Relaxed structures: I-4 ZnAl2Te4(100) on R-3m KYS2(10-14)

2 cells of ZnAl2Te4(100) on 4 of KYS2(10-14), with [010] along [4-40-1]; the film is strained by +2.5% and −4.6% in the plane and +1.1% along its normal. The learned potential PET-MAD placed the film on the substrate, for up to three pairs of terminations. DFT then relaxed up to 6 Å on each side of the interface, with the rest of the substrate held and the rest of the film rigid, and the same atoms of each slab alone.

The interface (24 Al, 28 K, 56 S, 48 Te, 28 Y and 12 Zn atoms), relaxed in r2SCAN+rVV10:
196
Lattice="8.0531 8.6315 0 -8.0531 8.6315 0 0 0 53.76" pbc="T T F"
K -4.021 5.948 7.191
K 0.005 5.948 7.191
K 4.032 5.948 7.191
S -6.037 8.435 7.185
S -2.011 8.435 7.185
S 2.016 8.435 7.185
S 6.042 8.435 7.185
K 0.005 14.58 7.191
S -2.012 3.459 7.537
S 2.015 3.459 7.537
S -2.012 12.09 7.537
S 2.015 12.09 7.537
Y 0 1.541 7.568
Y -4.027 10.172 7.568
Y 0 10.172 7.568
Y 4.026 10.172 7.568
S 0.001 1.663 10.213
S -4.026 10.295 10.213
S 0.001 10.295 10.213
S 4.027 10.295 10.213
Y -2.014 3.578 10.285
Y 2.013 3.578 10.285
K -6.038 7.832 10.285
K -2.011 7.832 10.285
K 2.015 7.832 10.285
K 6.042 7.832 10.285
Y -2.014 12.21 10.285
Y 2.013 12.21 10.285
S -4.027 5.428 10.464
S 0 5.428 10.464
S 4.026 5.428 10.464
S 0 14.059 10.464
S -2.013 3.556 13.061
S 2.013 3.556 13.061
S -2.013 12.188 13.061
S 2.013 12.188 13.061
K 0 1.118 13.24
Y -4.027 5.434 13.24
Y 0 5.434 13.24
Y 4.027 5.434 13.24
K -4.027 9.75 13.24
K 0 9.75 13.24
K 4.027 9.75 13.24
Y 0 14.065 13.24
S -6.04 7.311 13.42
S -2.013 7.311 13.42
S 2.013 7.311 13.42
S 6.04 7.311 13.42
S -4.027 5.435 15.999
S 0 5.435 15.999
S 4.026 5.435 15.999
S 0 14.066 15.999
K -2.013 2.996 16.178
K 2.013 2.996 16.178
Y -6.04 7.312 16.178
Y -2.013 7.312 16.178
Y 2.013 7.312 16.178
Y 6.04 7.312 16.178
K -2.013 11.628 16.178
K 2.013 11.628 16.178
S 0 0.558 16.358
S -4.027 9.19 16.358
S 0 9.19 16.358
S 4.027 9.19 16.358
S -6.04 7.313 18.937
S -2.013 7.313 18.937
S 2.013 7.313 18.937
S 6.04 7.313 18.937
Y 0 0.559 19.116
K -4.027 4.875 19.116
K 0 4.875 19.116
K 4.027 4.875 19.116
Y -4.027 9.191 19.116
Y 0 9.191 19.116
Y 4.027 9.191 19.116
K 0 13.506 19.116
S -2.013 2.437 19.296
S 2.013 2.437 19.296
S -2.013 11.068 19.296
S 2.013 11.068 19.296
S 0.004 0.56 21.896
S -4.026 9.191 21.896
S -0.005 9.191 21.882
S 4.028 9.194 21.888
K 2.009 6.782 22.041
Y -2.011 2.422 22.071
Y 2.008 2.413 22.07
S 4.031 4.319 22.146
K -6.028 6.783 22.09
K -2.018 6.768 22.052
K 6.037 6.793 22.05
Y -2.015 11.038 22.06
Y 2.018 11.048 22.053
S -0.004 12.959 22.139
S 0.005 4.318 22.19
S 4.021 12.944 22.189
S -1.994 2.507 24.811
S 2.044 2.526 24.823
Y 4.038 4.435 24.78
S 1.968 11.141 24.78
S -2.017 11.165 24.825
Y 0.001 13.063 24.77
Y -4.045 4.401 24.867
Y -0.003 4.431 24.86
S -2.049 6.172 25.108
S 2.027 6.196 25.098
K -0.01 8.712 25.094
K 4.023 8.72 25.134
S -1.997 14.822 25.136
K 0.012 0.026 25.173
K -4.023 8.667 25.176
S 2.005 14.79 25.229
Te 3.879 11.167 27.92
Te 0.034 2.456 27.987
Te 4.016 6.599 28.021
Te -0.151 6.746 28.008
Al -2.132 2.534 29.454
Al 1.892 6.825 29.521
Zn 2.462 11.076 30.006
Al 1.431 2.621 30.079
Zn -1.55 6.715 30.075
Al 5.424 6.883 30.073
Te -6.084 8.896 31.066
Te -2.074 9.085 31.118
Te -2.046 13.182 31.09
Te 1.955 13.428 31.105
Te 5.882 9.111 31.249
Te -1.948 4.485 31.315
Te 1.833 4.793 31.344
Te 2.097 8.864 31.299
Zn -0.063 0.321 32.8
Zn 3.985 4.631 32.812
Al -4.079 4.682 32.773
Al -4.086 8.981 32.781
Al -0.036 9.007 32.768
Al -0.049 13.289 32.783
Te -0.048 2.611 34.176
Te -0.064 6.741 34.157
Te 3.979 6.927 34.176
Te 3.963 11.057 34.157
Te -4.24 6.818 34.309
Te -3.933 11.12 34.329
Te -0.213 11.133 34.309
Te 0.093 15.435 34.329
Al -2.076 2.502 35.813
Al 1.975 2.521 35.812
Zn -2.09 6.809 35.826
Al 1.951 6.817 35.813
Al 6.002 6.837 35.812
Zn 1.936 11.125 35.826
Te -6.104 8.899 37.191
Te -2.061 9.085 37.211
Te -2.077 13.215 37.191
Te 1.966 13.4 37.211
Te 1.8 4.66 37.343
Te 5.827 8.976 37.343
Te -1.92 4.646 37.364
Te 2.106 8.962 37.364
Al -4.065 4.679 38.846
Al -4.089 8.975 38.847
Al -0.038 8.995 38.846
Al -0.062 13.291 38.847
Zn -0.077 0.336 38.86
Zn 3.949 4.651 38.86
Te -0.048 2.611 40.245
Te -0.064 6.741 40.225
Te 3.979 6.927 40.245
Te 3.963 11.057 40.225
Te -4.24 6.818 40.378
Te -3.933 11.12 40.398
Te -0.213 11.133 40.378
Te 0.093 15.435 40.398
Al -2.073 2.488 41.874
Al 1.961 2.523 41.883
Zn -2.067 6.79 41.897
Al 1.954 6.804 41.874
Al 5.987 6.839 41.883
Zn 1.96 11.106 41.897
Te -6.003 8.894 43.225
Te -2.181 9.082 43.232
Te -1.977 13.21 43.225
Te 1.845 13.397 43.232
Te 1.799 4.664 43.436
Te 5.825 8.98 43.436
Te -1.883 4.615 43.484
Te 2.144 8.931 43.484
Al -4.106 5.346 44.527
Al -0.079 9.662 44.527
Zn -4.039 12.587 44.628
Zn -0.013 16.903 44.628
Al -4.108 9.043 45.1
Al -0.082 13.359 45.1
Te -3.943 6.859 46.516
Te 0.084 11.175 46.516
Te -4.236 11.082 46.61
Te -0.209 15.398 46.61

The strained slab of I-4 ZnAl2Te4(100) alone (24 Al, 48 Te and 12 Zn atoms), relaxed in r2SCAN+rVV10:
84
Lattice="8.0531 8.6315 0 -8.0531 8.6315 0 0 0 32" pbc="T T F"
Te 0.022 2.455 6.742
Te 4.049 6.77 6.742
Te -0.15 6.921 6.665
Te 3.877 11.238 6.665
Al -2.146 2.541 8.172
Al 1.881 6.857 8.172
Zn -1.53 6.718 8.741
Zn 2.496 11.034 8.741
Al 1.413 2.609 8.806
Al 5.44 6.924 8.806
Te -6.081 8.896 9.805
Te -2.07 9.084 9.832
Te -2.055 13.211 9.804
Te 1.956 13.4 9.832
Te -1.936 4.512 10.025
Te 1.844 4.818 10.006
Te 2.091 8.828 10.024
Te 5.87 9.134 10.006
Zn -0.061 0.328 11.525
Zn 3.966 4.644 11.526
Al -4.069 4.695 11.487
Al -4.076 8.984 11.502
Al -0.042 9.01 11.487
Al -0.049 13.3 11.502
Te -0.05 2.62 12.895
Te -0.066 6.75 12.875
Te 3.977 6.936 12.895
Te 3.96 11.066 12.875
Te -4.242 6.826 13.027
Te -3.936 11.128 13.048
Te -0.215 11.142 13.027
Te 0.091 15.444 13.048
Al -2.078 2.51 14.531
Al 1.973 2.53 14.53
Zn -2.093 6.818 14.544
Al 1.949 6.826 14.531
Al 5.999 6.845 14.53
Zn 1.934 11.134 14.544
Te -6.106 8.908 15.909
Te -2.063 9.093 15.929
Te -2.08 13.224 15.909
Te 1.963 13.409 15.929
Te -1.922 4.655 16.082
Te 1.798 4.668 16.062
Te 2.104 8.97 16.082
Te 5.824 8.984 16.062
Zn -0.079 0.344 17.579
Al -4.067 4.687 17.564
Zn 3.947 4.66 17.579
Al -4.091 8.984 17.566
Al -0.041 9.003 17.564
Al -0.065 13.3 17.566
Te -0.066 6.75 18.944
Te 3.96 11.066 18.944
Te -0.05 2.62 18.964
Te 3.977 6.936 18.964
Te -4.242 6.826 19.096
Te -3.936 11.128 19.117
Te -0.215 11.142 19.096
Te 0.091 15.444 19.117
Al -2.075 2.497 20.592
Al 1.959 2.532 20.602
Zn -2.069 6.799 20.615
Al 1.951 6.813 20.592
Al 5.985 6.848 20.602
Zn 1.957 11.115 20.615
Te -6.005 8.903 21.943
Te -1.979 13.218 21.943
Te -2.184 9.091 21.95
Te 1.843 13.406 21.95
Te -1.885 4.624 22.203
Te 1.797 4.673 22.155
Te 2.142 8.94 22.203
Te 5.823 8.989 22.155
Al -4.108 5.355 23.246
Al -0.082 9.671 23.246
Zn -4.042 12.596 23.346
Zn -0.015 16.911 23.346
Al -4.111 9.052 23.818
Al -0.084 13.368 23.818
Te -3.945 6.868 25.234
Te 0.081 11.184 25.234
Te -4.238 11.091 25.328
Te -0.212 15.407 25.328
